Relaxed surfaces of Sc4As3Se (Cmmm)

Miller indices refer to the conventional cell with roughly a = 7.8 Å, b = 11.0 Å, c = 3.9 Å. A slab's termination, or an adsorbate's site, needn't be the most stable one. Unless it was free, the lattice is the bulk crystal's, which may come from another functional.

A (010) slab with O added as an adsorbate (As12OSc16Se4), relaxed in RPBE with the first 16 atoms held:
33
Lattice="7.8189 0 0 0 7.8422 0 0 0 23.2319" pbc="T T F"
As 0 1.952 6.145
As 3.909 1.952 6.145
As 0 5.89 6.145
As 3.909 5.89 6.145
Sc 1.955 0 6.343
Sc 5.864 0 6.343
Sc 1.955 3.921 6.358
Sc 5.864 3.921 6.358
Se 1.955 0 9.002
Se 5.864 0 9.002
Sc 0 2.024 9.002
Sc 3.909 2.024 9.002
As 1.955 3.921 9.002
As 5.864 3.921 9.002
Sc 0 5.818 9.002
Sc 3.909 5.818 9.002
Sc 1.955 3.906 11.736
As 3.951 5.892 11.684
As 7.777 5.892 11.684
Sc 1.955 0.022 11.789
As 0.012 1.966 11.835
As 3.898 1.966 11.835
Sc 5.864 3.875 11.793
Sc 5.864 0.072 11.895
Sc 4.059 5.928 14.314
Sc 7.67 5.928 14.314
Se 1.955 4.163 14.404
As 1.955 7.502 14.414
Se 5.864 3.859 14.709
As 5.864 0.054 14.772
Sc 0.393 1.829 14.879
Sc 3.516 1.829 14.879
O 1.955 1.866 16.045

A (010) slab with O added as an adsorbate (As12OSc16Se4), relaxed in RPBE with the first 16 atoms held:
33
Lattice="7.8189 0 0 0 7.8422 0 0 0 23.2319" pbc="T T F"
As 1.955 0 6.032
As 5.864 0 6.032
Se 1.955 3.921 6.045
Se 5.864 3.921 6.045
Sc 0 1.88 6.361
Sc 3.909 1.88 6.361
Sc 0 5.962 6.361
Sc 3.909 5.962 6.361
Sc 1.955 0 8.928
Sc 5.864 0 8.928
As 0 1.961 8.965
As 3.909 1.961 8.965
Sc 1.955 3.921 9.002
Sc 5.864 3.921 9.002
As 0 5.882 8.965
As 3.909 5.882 8.965
Sc 0.003 1.985 11.737
Sc 3.912 2.051 11.731
As 1.933 3.92 11.741
As 5.891 3.92 11.742
Sc 0.002 5.842 11.718
Se 1.99 7.829 11.663
Se 5.834 7.83 11.662
Sc 3.912 5.78 11.755
Sc 2.171 0.031 14.326
Sc 5.656 0.032 14.325
Sc 1.782 3.888 14.441
Sc 6.047 3.888 14.442
As 0.005 1.648 14.469
As 3.913 2.045 14.621
As 3.914 5.787 14.608
As 0.003 6.277 14.665
O 0.006 4.439 15.35

A (010) slab with O added as an adsorbate (As12OSc16Se4), relaxed in RPBE with the first 16 atoms held:
33
Lattice="7.8189 0 0 0 7.8422 0 0 0 23.2319" pbc="T T F"
As 0 1.952 6.145
As 3.909 1.952 6.145
As 0 5.89 6.145
As 3.909 5.89 6.145
Sc 1.955 0 6.343
Sc 5.864 0 6.343
Sc 1.955 3.921 6.358
Sc 5.864 3.921 6.358
Se 1.955 0 9.002
Se 5.864 0 9.002
Sc 0 2.024 9.002
Sc 3.909 2.024 9.002
As 1.955 3.921 9.002
As 5.864 3.921 9.002
Sc 0 5.818 9.002
Sc 3.909 5.818 9.002
As 3.93 1.955 11.705
As 7.799 1.955 11.705
Sc 1.955 0 11.794
Sc 1.955 3.905 11.759
Sc 5.864 3.948 11.759
As 0.01 5.882 11.769
As 3.899 5.882 11.768
Sc 5.864 7.823 11.829
Sc 4.091 1.958 14.314
Sc 7.637 1.959 14.314
Sc 0.205 6.004 14.455
Sc 3.705 6.004 14.453
As 1.954 0.367 14.601
Se 1.955 3.719 14.559
Se 5.864 4.037 14.696
As 5.864 7.799 14.723
O 1.956 6.468 15.485

A (010) slab with O added as an adsorbate (As12OSc16Se4), relaxed in RPBE with the first 16 atoms held:
33
Lattice="7.8189 0 0 0 7.8422 0 0 0 23.2319" pbc="T T F"
As 0 1.952 6.145
As 3.909 1.952 6.145
As 0 5.89 6.145
As 3.909 5.89 6.145
Sc 1.955 0 6.343
Sc 5.864 0 6.343
Sc 1.955 3.921 6.358
Sc 5.864 3.921 6.358
Se 1.955 0 9.002
Se 5.864 0 9.002
Sc 0 2.024 9.002
Sc 3.909 2.024 9.002
As 1.955 3.921 9.002
As 5.864 3.921 9.002
Sc 0 5.818 9.002
Sc 3.909 5.818 9.002
As 0 1.955 11.747
As 3.909 1.957 11.701
As 3.909 5.885 11.747
Sc 1.932 3.944 11.783
Sc 5.887 3.944 11.783
As 0 5.876 11.761
Sc 1.927 7.813 11.855
Sc 5.892 7.813 11.855
Sc 0 1.87 14.409
Sc 3.909 1.91 14.353
Sc 3.91 5.999 14.409
As 1.997 0.049 14.638
As 5.822 0.049 14.638
Se 2.009 3.871 14.596
Se 5.81 3.871 14.596
Sc 0 5.88 15.234
O 0.002 5.733 16.934
